Relaxed structures: F-43m BN(110) on Fm-3m NaH(100)

6 cells of BN(110) on 5 of NaH(100), with [1-10] along [01-3]; the film is strained by +4.2% and −1.8% in the plane and −0.5% along its normal. The learned potential PET-MAD placed the film on the substrate, for up to three pairs of terminations. DFT then relaxed up to 6 Å on each side of the interface, with the rest of the substrate held and the rest of the film rigid, and the same atoms of each slab alone.

The interface (B66H40N66Na40), relaxed in r2SCAN+rVV10:
212
Lattice="3.3651 6.7302 0 -6.7302 3.3651 0 0 0 46.08" pbc="T T F"
H -0.002 0.004 7.074
Na -1.68 1.683 7.095
H -3.367 3.369 7.074
H -0.002 3.369 7.074
Na -5.045 5.048 7.095
Na -1.68 5.048 7.095
Na 1.685 5.048 7.095
H -3.367 6.734 7.074
H -0.002 6.734 7.074
Na -1.68 8.413 7.095
H -1.68 1.69 9.469
Na -6.72 3.372 9.463
Na -3.355 3.372 9.463
Na 0.01 3.372 9.463
H -5.045 5.055 9.469
H -1.68 5.055 9.469
H 1.685 5.055 9.469
Na -3.355 6.737 9.463
Na 0.01 6.737 9.463
H -1.68 8.42 9.469
H 0 0 11.837
Na -1.683 1.683 11.837
H -3.365 3.365 11.837
H 0 3.365 11.837
Na -5.048 5.048 11.837
Na -1.683 5.048 11.837
Na 1.683 5.048 11.837
H -3.365 6.73 11.837
H 0 6.73 11.837
Na -1.683 8.413 11.837
Na 0 0 14.217
H -1.683 1.683 14.217
Na -3.365 3.365 14.217
Na 0 3.365 14.217
H -5.048 5.048 14.217
H -1.683 5.048 14.217
H 1.683 5.048 14.217
Na -3.365 6.73 14.217
Na 0 6.73 14.217
H -1.683 8.413 14.217
H 0 0 16.596
Na -1.683 1.683 16.596
H -3.365 3.365 16.596
H 0 3.365 16.596
Na -5.048 5.048 16.596
Na -1.683 5.048 16.596
Na 1.683 5.048 16.596
H -3.365 6.73 16.596
H 0 6.73 16.596
Na -1.683 8.413 16.596
Na 0 0 18.976
H -1.683 1.683 18.976
Na -3.365 3.365 18.976
Na 0 3.365 18.976
H -5.048 5.048 18.976
H -1.683 5.048 18.976
H 1.683 5.048 18.976
Na -3.365 6.73 18.976
Na 0 6.73 18.976
H -1.683 8.413 18.976
Na 1.678 5.012 21.24
Na -1.719 8.425 21.335
Na -1.683 1.717 21.391
H -3.372 3.39 21.374
H 0.048 3.366 21.363
Na -1.645 5.014 21.397
Na -5.04 5.077 21.423
H -3.374 6.735 21.393
H 0.042 6.699 21.384
H 3.288 6.72 21.422
H -1.796 8.475 23.514
H -1.799 1.643 23.719
H -1.395 4.98 23.695
Na -3.477 3.362 23.849
H -4.988 5.162 23.805
Na -0.135 6.953 23.751
Na 0 0.046 23.866
Na -3.074 6.481 24.057
Na -0.107 3.191 24.182
H -3.571 8.065 25.34
B -4.202 8.34 26.348
N 0.107 1.977 26.438
N -3.224 3.64 26.41
N 1.206 4.2 26.395
N -2.117 5.9 26.436
N 2.352 6.492 26.407
N -0.975 8.124 26.435
B 0.153 0.546 26.65
B 1.29 2.792 26.631
B -2.054 4.468 26.648
B -3.166 2.205 26.655
B -0.931 6.701 26.67
N -2.156 1.707 27.641
B -0.795 2.431 27.624
N -5.523 3.388 27.612
N -1.04 3.957 27.634
B -4.16 4.111 27.601
B 0.358 4.656 27.592
N -4.401 5.637 27.615
N 0.096 6.185 27.625
B -3.037 6.374 27.623
B 1.475 6.899 27.597
N -3.294 7.88 27.642
B -1.936 8.583 27.608
N 0.061 2 28.938
N -3.308 3.681 28.932
N 1.187 4.238 28.929
N -2.178 5.924 28.945
B -5.274 6.072 28.95
N 2.311 6.483 28.933
N -1.06 8.168 28.94
B -4.136 8.303 28.913
B -3.035 2.14 28.956
B -6.398 3.823 28.951
B -1.912 4.39 28.955
B -0.783 6.63 28.956
N -2.176 1.715 30.195
B -0.774 2.416 30.195
N -5.541 3.397 30.195
N -1.054 3.958 30.195
B -4.139 4.098 30.195
B 0.348 4.659 30.195
N -4.42 5.641 30.195
N 0.067 6.202 30.195
B -3.017 6.342 30.195
B 1.469 6.903 30.195
N -3.298 7.884 30.195
B -1.896 8.585 30.195
N 0.067 1.995 31.465
B -3.017 2.136 31.465
N -3.298 3.678 31.465
B -6.383 3.818 31.465
N 1.189 4.239 31.465
B -1.896 4.379 31.465
N -2.176 5.921 31.465
B -5.261 6.061 31.465
N 2.311 6.482 31.465
B -0.774 6.622 31.465
N -1.054 8.165 31.465
B -4.139 8.305 31.465
N -2.176 1.715 32.735
B -0.774 2.416 32.735
N -5.541 3.397 32.735
N -1.054 3.958 32.735
B -4.139 4.098 32.735
B 0.348 4.659 32.735
N -4.42 5.641 32.735
N 0.067 6.202 32.735
B -3.017 6.342 32.735
B 1.469 6.903 32.735
N -3.298 7.884 32.735
B -1.896 8.585 32.735
N 0.067 1.995 34.004
B -3.017 2.136 34.004
N -3.298 3.678 34.004
B -6.383 3.818 34.004
N 1.189 4.239 34.004
B -1.896 4.379 34.004
N -2.176 5.921 34.004
B -5.261 6.061 34.004
N 2.311 6.482 34.004
B -0.774 6.622 34.004
N -1.054 8.165 34.004
B -4.139 8.305 34.004
N -2.176 1.715 35.274
B -0.774 2.416 35.274
N -5.541 3.397 35.274
N -1.054 3.958 35.274
B -4.139 4.098 35.274
B 0.348 4.659 35.274
N -4.42 5.641 35.274
N 0.067 6.202 35.274
B -3.017 6.342 35.274
B 1.469 6.903 35.274
N -3.298 7.884 35.274
B -1.896 8.585 35.274
N 0.066 1.996 36.529
B -3.023 2.139 36.513
N -3.299 3.678 36.529
B -6.388 3.821 36.513
N 1.188 4.239 36.529
B -1.901 4.382 36.513
N -2.177 5.922 36.529
B -5.266 6.065 36.513
N 2.31 6.483 36.529
B -0.78 6.625 36.513
N -1.056 8.165 36.529
B -4.145 8.308 36.513
N -2.15 1.702 37.845
N -5.515 3.385 37.845
N -1.029 3.946 37.845
N -4.394 5.628 37.845
N 0.093 6.189 37.845
N -3.272 7.872 37.845
B -0.78 2.42 37.858
B -4.146 4.102 37.858
B 0.341 4.663 37.858
B -3.024 6.346 37.858
B 1.463 6.907 37.858
B -1.902 8.589 37.858
B 0.177 0.539 38.822
B -3.188 2.222 38.822
B 1.298 2.783 38.822
B -2.067 4.465 38.822
B 2.42 5.026 38.822
B -0.945 6.709 38.822
N 0.13 1.966 39.036
N -3.235 3.648 39.036
N 1.252 4.209 39.036
N -2.113 5.892 39.036
N 2.373 6.452 39.036
N -0.992 8.135 39.036
